Relaxed structures from a DFT study of AsH3 adsorbed on hydroxylated anatase TiO2(001), with 4.7 terminal OH per nm²

They can include metastable forms and reference structures, such as a clean host or a free molecule. Learned potentials proposed many of the starting structures, and made any amorphous part.

A slab (AsH15O78Ti36), relaxed in r2SCAN+rVV10 with the first 63 atoms held:
130
Lattice="11.3252 0 0 0 11.3252 0 0 0 29" pbc="T T F"
H 8.209 0.358 5
H 1.219 0.565 5.51
H 5.074 3.08 5.616
O 7.602 0.597 5.709
H 11.316 2.146 5.725
O 0.296 0.587 5.818
O 3.492 0.589 5.821
H 3.692 1.567 5.768
H 7.426 2.144 5.76
O 11.254 3.138 5.788
O 4.137 3.077 5.883
O 7.269 3.125 5.881
O 0.017 5.879 6.621
O 3.733 5.895 6.627
O 7.56 5.909 6.598
O 11.28 9.149 6.622
O 3.805 9.166 6.598
O 7.571 9.197 6.658
Ti 11.31 4.165 7.205
Ti 3.755 10.856 7.22
Ti 7.536 10.867 7.233
Ti 3.772 4.221 7.28
Ti 7.527 4.213 7.252
Ti 11.322 10.812 7.269
Ti -0.001 7.499 7.414
Ti 3.772 7.538 7.405
Ti 7.549 7.511 7.417
O 9.453 11.131 7.65
O 5.666 11.151 7.643
O 1.909 3.917 7.657
O 9.411 4.004 7.693
O 5.644 4.198 7.778
O 5.663 7.532 7.775
O 9.434 7.519 7.785
O 1.884 7.566 7.78
O 1.871 10.9 7.752
O 3.765 3.738 9.233
O 7.541 3.722 9.218
O 11.323 3.737 9.187
O 7.551 11.246 9.197
O 11.315 11.25 9.237
O 3.781 11.277 9.204
O 3.774 7.502 9.328
O 7.546 7.479 9.333
O 11.324 7.494 9.337
Ti 1.874 3.714 9.639
Ti 9.431 3.734 9.633
Ti 5.655 11.305 9.639
Ti 9.438 11.298 9.65
Ti 5.659 3.75 9.663
Ti 1.887 7.501 9.727
Ti 5.658 7.518 9.728
Ti 9.437 7.51 9.728
Ti 1.89 11.271 9.658
O 1.877 1.839 10.058
O 5.665 1.846 10.059
O 9.434 1.844 10.06
O 1.883 5.615 10.093
O 5.657 5.631 10.125
O 9.435 5.617 10.103
O 1.894 9.389 10.119
O 5.66 9.404 10.093
O 9.427 9.398 10.096
O 5.646 11.286 11.603
O 9.441 11.295 11.636
O 1.873 3.722 11.671
O 5.666 3.722 11.694
O 9.431 3.724 11.68
O 1.888 7.511 11.67
O 5.66 7.517 11.699
O 9.428 7.508 11.687
O 1.885 11.295 11.657
Ti 1.886 9.414 12.04
Ti 5.656 9.409 12.031
Ti 9.43 9.414 12.029
Ti 5.653 1.827 12.078
Ti 1.885 1.863 12.105
Ti 9.433 1.864 12.097
Ti 1.88 5.613 12.097
Ti 5.668 5.588 12.127
Ti 9.433 5.601 12.127
O 3.77 9.412 12.437
O 7.544 9.413 12.424
O 11.321 9.381 12.426
O 3.763 1.846 12.534
O 7.551 1.816 12.506
O 11.318 1.815 12.547
O 3.776 5.615 12.532
O 11.323 5.597 12.542
O 7.541 5.617 12.577
O 5.669 1.406 13.968
O 1.894 6.038 13.992
O 1.88 9.417 13.993
O 9.433 9.424 13.975
O 5.66 9.475 13.982
O 1.885 1.712 14.095
O 9.412 1.684 14.086
O 5.632 5.789 14.116
O 9.452 5.869 14.069
Ti 7.544 9.402 14.347
Ti 11.318 9.397 14.341
Ti 3.772 9.431 14.357
Ti 0.009 1.429 14.514
Ti 3.791 1.415 14.512
Ti 7.54 1.379 14.47
Ti 0.009 6.086 14.513
Ti 3.77 6.099 14.483
Ti 7.557 6.055 14.56
O 3.809 7.778 15.12
O 7.529 7.775 15.129
O 11.304 11.085 15.1
O 11.301 7.79 15.152
O 7.597 11.048 15.154
O 3.727 11.059 15.164
O 4.108 2.501 15.884
O 7.167 2.507 15.875
O 0.24 5.008 15.896
O 3.417 4.966 15.898
O 11.257 2.469 16.032
H 3.872 3.472 15.959
H 0.075 4.029 16.024
H 7.539 4.061 16.046
O 7.615 5.05 15.997
H 6.217 2.522 16.105
H 2.48 4.961 16.165
H 10.699 2.103 16.744
H 9.392 10.252 17.585
As 9.308 0.379 17.99
H 7.812 0.345 18.182
H 9.598 0.081 19.445

A slab (AsH15O78Ti36), relaxed in r2SCAN+rVV10 with the first 63 atoms held:
130
Lattice="11.3252 0 0 0 11.3252 0 0 0 29" pbc="T T F"
H 8.209 0.358 5
H 1.219 0.565 5.51
H 5.074 3.08 5.616
O 7.602 0.597 5.709
H 11.316 2.146 5.725
O 0.296 0.587 5.818
O 3.492 0.589 5.821
H 3.692 1.567 5.768
H 7.426 2.144 5.76
O 11.254 3.138 5.788
O 4.137 3.077 5.883
O 7.269 3.125 5.881
O 0.017 5.879 6.621
O 3.733 5.895 6.627
O 7.56 5.909 6.598
O 11.28 9.149 6.622
O 3.805 9.166 6.598
O 7.571 9.197 6.658
Ti 11.31 4.165 7.205
Ti 3.755 10.856 7.22
Ti 7.536 10.867 7.233
Ti 3.772 4.221 7.28
Ti 7.527 4.213 7.252
Ti 11.322 10.812 7.269
Ti -0.001 7.499 7.414
Ti 3.772 7.538 7.405
Ti 7.549 7.511 7.417
O 9.453 11.131 7.65
O 5.666 11.151 7.643
O 1.909 3.917 7.657
O 9.411 4.004 7.693
O 5.644 4.198 7.778
O 5.663 7.532 7.775
O 9.434 7.519 7.785
O 1.884 7.566 7.78
O 1.871 10.9 7.752
O 3.765 3.738 9.233
O 7.541 3.722 9.218
O 11.323 3.737 9.187
O 7.551 11.246 9.197
O 11.315 11.25 9.237
O 3.781 11.277 9.204
O 3.774 7.502 9.328
O 7.546 7.479 9.333
O 11.324 7.494 9.337
Ti 1.874 3.714 9.639
Ti 9.431 3.734 9.633
Ti 5.655 11.305 9.639
Ti 9.438 11.298 9.65
Ti 5.659 3.75 9.663
Ti 1.887 7.501 9.727
Ti 5.658 7.518 9.728
Ti 9.437 7.51 9.728
Ti 1.89 11.271 9.658
O 1.877 1.839 10.058
O 5.665 1.846 10.059
O 9.434 1.844 10.06
O 1.883 5.615 10.093
O 5.657 5.631 10.125
O 9.435 5.617 10.103
O 1.894 9.389 10.119
O 5.66 9.404 10.093
O 9.427 9.398 10.096
O 5.643 11.286 11.603
O 9.439 11.295 11.636
O 1.871 3.722 11.672
O 5.667 3.722 11.694
O 9.431 3.724 11.68
O 1.885 7.512 11.67
O 5.659 7.516 11.699
O 9.43 7.508 11.687
O 1.885 11.295 11.656
Ti 1.883 9.413 12.04
Ti 5.655 9.409 12.031
Ti 9.43 9.414 12.029
Ti 5.652 1.828 12.078
Ti 1.885 1.861 12.105
Ti 9.432 1.864 12.097
Ti 1.879 5.613 12.096
Ti 5.667 5.588 12.126
Ti 9.434 5.601 12.128
O 3.769 9.411 12.437
O 7.543 9.411 12.422
O 11.321 9.388 12.428
O 3.763 1.847 12.534
O 7.55 1.812 12.506
O 11.316 1.812 12.548
O 3.777 5.614 12.53
O 11.323 5.596 12.542
O 7.542 5.617 12.578
O 5.668 1.411 13.968
O 1.895 6.044 13.989
O 1.878 9.426 13.994
O 9.431 9.421 13.973
O 5.659 9.472 13.98
O 1.884 1.704 14.094
O 9.409 1.689 14.091
O 5.632 5.788 14.115
O 9.453 5.87 14.07
Ti 7.543 9.398 14.344
Ti 11.317 9.407 14.345
Ti 3.771 9.431 14.357
Ti 0.006 1.431 14.517
Ti 3.79 1.415 14.512
Ti 7.539 1.374 14.468
Ti 0.011 6.095 14.513
Ti 3.769 6.101 14.482
Ti 7.557 6.052 14.559
O 3.808 7.779 15.12
O 7.527 7.771 15.128
O 7.594 11.045 15.147
O 11.292 11.088 15.112
O 11.303 7.797 15.152
O 3.733 11.06 15.165
O 4.108 2.502 15.885
O 7.161 2.495 15.886
O 0.253 5.027 15.902
O 3.413 4.968 15.896
O 11.276 2.496 16.011
H 3.868 3.473 15.958
H 0.108 4.04 16
H 7.53 4.052 16.038
O 7.614 5.041 15.994
H 6.207 2.514 16.102
H 2.476 4.969 16.163
H 10.671 2.223 16.733
H 8.048 0.342 17.95
As 9.042 1.418 18.301
H 8.008 2.338 18.899
H 9.415 0.797 19.628

A slab (AsH15O78Ti36), relaxed in r2SCAN+rVV10 with the first 63 atoms held:
130
Lattice="11.3252 0 0 0 11.3252 0 0 0 29" pbc="T T F"
H 8.209 0.358 5
H 1.219 0.565 5.51
H 5.074 3.08 5.616
O 7.602 0.597 5.709
H 11.316 2.146 5.725
O 0.296 0.587 5.818
O 3.492 0.589 5.821
H 3.692 1.567 5.768
H 7.426 2.144 5.76
O 11.254 3.138 5.788
O 4.137 3.077 5.883
O 7.269 3.125 5.881
O 0.017 5.879 6.621
O 3.733 5.895 6.627
O 7.56 5.909 6.598
O 11.28 9.149 6.622
O 3.805 9.166 6.598
O 7.571 9.197 6.658
Ti 11.31 4.165 7.205
Ti 3.755 10.856 7.22
Ti 7.536 10.867 7.233
Ti 3.772 4.221 7.28
Ti 7.527 4.213 7.252
Ti 11.322 10.812 7.269
Ti -0.001 7.499 7.414
Ti 3.772 7.538 7.405
Ti 7.549 7.511 7.417
O 9.453 11.131 7.65
O 5.666 11.151 7.643
O 1.909 3.917 7.657
O 9.411 4.004 7.693
O 5.644 4.198 7.778
O 5.663 7.532 7.775
O 9.434 7.519 7.785
O 1.884 7.566 7.78
O 1.871 10.9 7.752
O 3.765 3.738 9.233
O 7.541 3.722 9.218
O 11.323 3.737 9.187
O 7.551 11.246 9.197
O 11.315 11.25 9.237
O 3.781 11.277 9.204
O 3.774 7.502 9.328
O 7.546 7.479 9.333
O 11.324 7.494 9.337
Ti 1.874 3.714 9.639
Ti 9.431 3.734 9.633
Ti 5.655 11.305 9.639
Ti 9.438 11.298 9.65
Ti 5.659 3.75 9.663
Ti 1.887 7.501 9.727
Ti 5.658 7.518 9.728
Ti 9.437 7.51 9.728
Ti 1.89 11.271 9.658
O 1.877 1.839 10.058
O 5.665 1.846 10.059
O 9.434 1.844 10.06
O 1.883 5.615 10.093
O 5.657 5.631 10.125
O 9.435 5.617 10.103
O 1.894 9.389 10.119
O 5.66 9.404 10.093
O 9.427 9.398 10.096
O 5.645 11.288 11.607
O 9.437 11.294 11.637
O 1.866 3.721 11.67
O 5.667 3.721 11.693
O 9.436 3.723 11.678
O 1.892 7.511 11.673
O 5.659 7.517 11.699
O 9.424 7.508 11.688
O 1.888 11.294 11.657
Ti 1.889 9.413 12.042
Ti 5.655 9.409 12.03
Ti 9.427 9.413 12.031
Ti 5.652 1.83 12.082
Ti 1.885 1.86 12.105
Ti 9.431 1.863 12.095
Ti 1.88 5.61 12.095
Ti 5.667 5.589 12.125
Ti 9.434 5.6 12.125
O 3.771 9.414 12.443
O 7.542 9.413 12.428
O 11.322 9.382 12.425
O 3.761 1.845 12.535
O 7.553 1.813 12.505
O 11.316 1.8 12.546
O 3.777 5.611 12.527
O 11.322 5.604 12.536
O 7.542 5.613 12.574
O 5.669 1.448 13.98
O 1.893 6.012 13.993
O 1.88 9.431 13.995
O 9.432 9.425 13.974
O 5.66 9.472 13.978
O 1.877 1.73 14.096
O 9.415 1.715 14.091
O 5.633 5.794 14.113
O 9.454 5.852 14.069
Ti 11.319 9.404 14.336
Ti 3.779 9.438 14.366
Ti 7.539 9.405 14.352
Ti 0.005 1.437 14.513
Ti 3.787 1.431 14.518
Ti 7.545 1.392 14.473
Ti 0.01 6.088 14.511
Ti 3.769 6.094 14.479
Ti 7.56 6.048 14.555
O 3.783 7.772 15.106
O 7.548 7.766 15.119
O 11.306 7.791 15.139
O 7.606 11.06 15.132
O 11.295 11.097 15.094
O 3.72 11.075 15.154
O 4.075 2.499 15.908
O 7.207 2.502 15.907
O 0.239 5.03 15.912
O 3.433 4.981 15.915
O 11.275 2.486 16.042
H 3.866 3.476 15.981
H 0.101 4.046 16.019
O 7.606 5.052 16
H 7.537 4.061 16.053
H 6.272 2.49 16.181
H 2.501 4.986 16.194
H 10.713 2.215 16.776
H 5.681 7.338 17.648
As 5.806 8.844 17.588
H 7.161 8.828 18.267
H 5.08 9.041 18.905

A slab (AsH15O78Ti36), relaxed in r2SCAN+rVV10 with the first 63 atoms held:
130
Lattice="11.3252 0 0 0 11.3252 0 0 0 29" pbc="T T F"
H 8.209 0.358 5
H 1.219 0.565 5.51
H 5.074 3.08 5.616
O 7.602 0.597 5.709
H 11.316 2.146 5.725
O 0.296 0.587 5.818
O 3.492 0.589 5.821
H 3.692 1.567 5.768
H 7.426 2.144 5.76
O 11.254 3.138 5.788
O 4.137 3.077 5.883
O 7.269 3.125 5.881
O 0.017 5.879 6.621
O 3.733 5.895 6.627
O 7.56 5.909 6.598
O 11.28 9.149 6.622
O 3.805 9.166 6.598
O 7.571 9.197 6.658
Ti 11.31 4.165 7.205
Ti 3.755 10.856 7.22
Ti 7.536 10.867 7.233
Ti 3.772 4.221 7.28
Ti 7.527 4.213 7.252
Ti 11.322 10.812 7.269
Ti -0.001 7.499 7.414
Ti 3.772 7.538 7.405
Ti 7.549 7.511 7.417
O 9.453 11.131 7.65
O 5.666 11.151 7.643
O 1.909 3.917 7.657
O 9.411 4.004 7.693
O 5.644 4.198 7.778
O 5.663 7.532 7.775
O 9.434 7.519 7.785
O 1.884 7.566 7.78
O 1.871 10.9 7.752
O 3.765 3.738 9.233
O 7.541 3.722 9.218
O 11.323 3.737 9.187
O 7.551 11.246 9.197
O 11.315 11.25 9.237
O 3.781 11.277 9.204
O 3.774 7.502 9.328
O 7.546 7.479 9.333
O 11.324 7.494 9.337
Ti 1.874 3.714 9.639
Ti 9.431 3.734 9.633
Ti 5.655 11.305 9.639
Ti 9.438 11.298 9.65
Ti 5.659 3.75 9.663
Ti 1.887 7.501 9.727
Ti 5.658 7.518 9.728
Ti 9.437 7.51 9.728
Ti 1.89 11.271 9.658
O 1.877 1.839 10.058
O 5.665 1.846 10.059
O 9.434 1.844 10.06
O 1.883 5.615 10.093
O 5.657 5.631 10.125
O 9.435 5.617 10.103
O 1.894 9.389 10.119
O 5.66 9.404 10.093
O 9.427 9.398 10.096
O 5.644 11.287 11.606
O 9.434 11.294 11.637
O 1.866 3.721 11.67
O 5.667 3.721 11.693
O 9.435 3.723 11.678
O 1.889 7.512 11.671
O 5.659 7.516 11.699
O 9.428 7.508 11.688
O 1.891 11.294 11.658
Ti 1.889 9.413 12.043
Ti 5.655 9.409 12.03
Ti 9.427 9.413 12.031
Ti 5.652 1.829 12.082
Ti 1.884 1.863 12.104
Ti 9.431 1.864 12.094
Ti 1.881 5.613 12.096
Ti 5.668 5.588 12.125
Ti 9.435 5.601 12.126
O 3.771 9.406 12.444
O 7.542 9.405 12.427
O 11.322 9.384 12.425
O 3.761 1.847 12.534
O 7.552 1.813 12.505
O 11.315 1.797 12.544
O 3.777 5.61 12.528
O 11.323 5.6 12.539
O 7.543 5.614 12.574
O 5.668 1.439 13.979
O 1.894 6.032 13.99
O 1.88 9.424 13.995
O 9.431 9.426 13.974
O 5.66 9.49 13.976
O 1.875 1.743 14.097
O 9.415 1.718 14.091
O 5.633 5.788 14.113
O 9.455 5.86 14.069
Ti 11.318 9.405 14.337
Ti 3.779 9.436 14.366
Ti 7.539 9.402 14.352
Ti 0.004 1.44 14.512
Ti 3.784 1.435 14.516
Ti 7.544 1.392 14.473
Ti 0.011 6.091 14.51
Ti 3.77 6.097 14.48
Ti 7.559 6.049 14.556
O 3.8 7.776 15.11
O 7.537 7.768 15.118
O 11.302 7.794 15.142
O 3.702 11.08 15.149
O 7.614 11.061 15.136
O 11.299 11.099 15.091
O 4.086 2.497 15.91
O 7.197 2.499 15.905
O 0.25 5.028 15.905
O 3.42 4.973 15.903
O 11.271 2.488 16.042
H 3.868 3.472 15.982
H 0.105 4.045 16.015
H 7.539 4.057 16.049
O 7.613 5.047 15.996
H 6.256 2.499 16.164
H 2.485 4.977 16.174
H 10.695 2.226 16.768
H 5.658 0.199 17.626
As 5.758 10.014 17.57
H 7.083 10.003 18.305
H 4.974 9.841 18.856

A slab (H12O78Ti36), relaxed in r2SCAN+rVV10 with the first 63 atoms held:
126
Lattice="11.3252 0 0 0 11.3252 0 0 0 29" pbc="T T F"
H 8.209 0.358 5
H 1.219 0.565 5.51
H 5.074 3.08 5.616
O 7.602 0.597 5.709
H 11.316 2.146 5.725
O 0.296 0.587 5.818
O 3.492 0.589 5.821
H 3.692 1.567 5.768
H 7.426 2.144 5.76
O 11.254 3.138 5.788
O 4.137 3.077 5.883
O 7.269 3.125 5.881
O 0.017 5.879 6.621
O 3.733 5.895 6.627
O 7.56 5.909 6.598
O 11.28 9.149 6.622
O 3.805 9.166 6.598
O 7.571 9.197 6.658
Ti 11.31 4.165 7.205
Ti 3.755 10.856 7.22
Ti 7.536 10.867 7.233
Ti 3.772 4.221 7.28
Ti 7.527 4.213 7.252
Ti 11.322 10.812 7.269
Ti -0.001 7.499 7.414
Ti 3.772 7.538 7.405
Ti 7.549 7.511 7.417
O 9.453 11.131 7.65
O 5.666 11.151 7.643
O 1.909 3.917 7.657
O 9.411 4.004 7.693
O 5.644 4.198 7.778
O 5.663 7.532 7.775
O 9.434 7.519 7.785
O 1.884 7.566 7.78
O 1.871 10.9 7.752
O 3.765 3.738 9.233
O 7.541 3.722 9.218
O 11.323 3.737 9.187
O 7.551 11.246 9.197
O 11.315 11.25 9.237
O 3.781 11.277 9.204
O 3.774 7.502 9.328
O 7.546 7.479 9.333
O 11.324 7.494 9.337
Ti 1.874 3.714 9.639
Ti 9.431 3.734 9.633
Ti 5.655 11.305 9.639
Ti 9.438 11.298 9.65
Ti 5.659 3.75 9.663
Ti 1.887 7.501 9.727
Ti 5.658 7.518 9.728
Ti 9.437 7.51 9.728
Ti 1.89 11.271 9.658
O 1.877 1.839 10.058
O 5.665 1.846 10.059
O 9.434 1.844 10.06
O 1.883 5.615 10.093
O 5.657 5.631 10.125
O 9.435 5.617 10.103
O 1.894 9.389 10.119
O 5.66 9.404 10.093
O 9.427 9.398 10.096
O 5.646 11.288 11.608
O 9.44 11.294 11.636
O 1.871 3.721 11.672
O 5.667 3.721 11.694
O 9.433 3.723 11.68
O 1.887 7.511 11.67
O 5.659 7.516 11.698
O 9.43 7.507 11.687
O 1.885 11.294 11.656
Ti 1.886 9.413 12.039
Ti 5.656 9.409 12.03
Ti 9.429 9.413 12.028
Ti 5.653 1.83 12.084
Ti 1.887 1.861 12.106
Ti 9.431 1.863 12.096
Ti 1.882 5.612 12.096
Ti 5.668 5.589 12.126
Ti 9.434 5.601 12.127
O 3.769 9.409 12.435
O 7.543 9.407 12.421
O 11.321 9.381 12.425
O 3.762 1.841 12.537
O 7.553 1.809 12.508
O 11.316 1.804 12.548
O 3.777 5.612 12.53
O 11.324 5.596 12.541
O 7.543 5.616 12.575
O 5.671 1.451 13.983
O 1.895 6.042 13.989
O 1.879 9.429 13.993
O 9.433 9.427 13.973
O 5.66 9.474 13.979
O 1.879 1.717 14.096
O 9.415 1.701 14.092
O 5.632 5.795 14.112
O 9.454 5.87 14.068
Ti 7.543 9.401 14.344
Ti 11.317 9.403 14.34
Ti 3.772 9.434 14.356
Ti 0.005 1.433 14.515
Ti 3.789 1.423 14.521
Ti 7.544 1.383 14.478
Ti 0.011 6.092 14.509
Ti 3.77 6.103 14.482
Ti 7.557 6.056 14.557
O 3.806 7.783 15.119
O 7.529 7.774 15.126
O 11.304 7.795 15.145
O 7.59 11.05 15.139
O 11.297 11.093 15.099
O 3.735 11.065 15.161
O 4.065 2.493 15.909
O 7.221 2.496 15.91
O 0.25 5.023 15.899
O 3.419 4.976 15.899
O 11.281 2.482 16.042
H 3.859 3.471 15.977
H 0.105 4.041 16.014
H 7.549 4.056 16.042
O 7.612 5.047 15.989
H 6.29 2.488 16.198
H 2.485 4.979 16.174
H 10.742 2.2 16.789
